Trigonal V5C3P2 from first principles

This crystal was built from Ti5C3P2 (R-3m; itself a constructed crystal) by replacing Ti by V.

How was it computed?
We optimised the atoms and lattice with plane-wave r2SCAN in our DFT code, keeping the symmetry. For comparison we relaxed it with the hybrid HSE06 (our DFT code), PBEsol (our DFT code) and the machine-learned potential PET-OMAD-S.

Computing times, on virtual CPUs of a shared AMD EPYC server
Method | k-points | One run
r2SCAN (our DFT code) | 12×12×12 | 2.3 min on 1 CPU
r2SCAN (VASP) | 12×12×12 | not given
PBEsol (our DFT code) | 12×12×12 | 84 s on 1 CPU
HSE06 (our DFT code) | 11×11×11 | 57 s on 16 CPUs
PET-OMAD-S | n/a | under 1 s on 1 CPU
PBEsol+DMFT (w2dynamics) | 12×12×12 | not given
One run is the wall time to compute the 10-atom cell from scratch, at fixed geometry with those k-points, plus any analysis of its bands, orbitals and charges, which differs between methods. DMFT's k-points and times are for primitive cells, which can have fewer atoms, and one run covers its bands and all the iterations of its loop.

The formation energy's elemental references include diamond-cubic C and orthorhombic P. HSE06 tends to make a metal's bands too wide and its moments too large, so a GGA is often nearer to measurement. The density of states is a broadened average over interpolated bands, and can be 20% or more from the value at the Fermi level itself.

Where are the atoms?
The crystal is trigonal, R-3m (No. 166, hexagonal axes), with a = 3.043 Å, c = 39.627 Å. Its sites are C 3b (0, 0, 1/2), 6c (0, 0, 0.3633); P 6c (0, 0, 0.0980); V 3a (0, 0, 0), 6c (0, 0, 0.1937), 6c (0, 0, 0.2773).

What does the calculation predict?
Property | Method and value
Formation energy (eV/atom) | r2SCAN gives −0.746, HSE06 gives −0.766, PBEsol gives −0.732, PET-OMAD-S gives −0.738
Volume per atom (Å³) | r2SCAN gives 10.59, HSE06 gives 10.32, PBEsol gives 10.36, PET-OMAD-S gives 10.35
Bulk modulus (GPa) | PET-OMAD-S gives 232
Density of states at E_F (states/eV per atom) | r2SCAN gives 0.58, HSE06 gives 0.39, PBEsol gives 0.61

It has no band gap in r2SCAN, and the states at the Fermi level are mainly V d. It has none in HSE06 either. Dynamical mean-field theory (PBEsol+DMFT in w2dynamics; U = 4.9 eV and J = 0.64 eV on V d; a static U of 2 eV on P p) describes the paramagnet at 600 K. Such results depend on U and J, and some true Mott insulators stay metals. The paramagnet is a Fermi liquid. It has a mass enhancement of 1.2 and no large unscreened d moment.

What is known of its stability?
At 0 K, PET-OMAD-S finds no imaginary vibration in a supercell of 40 atoms.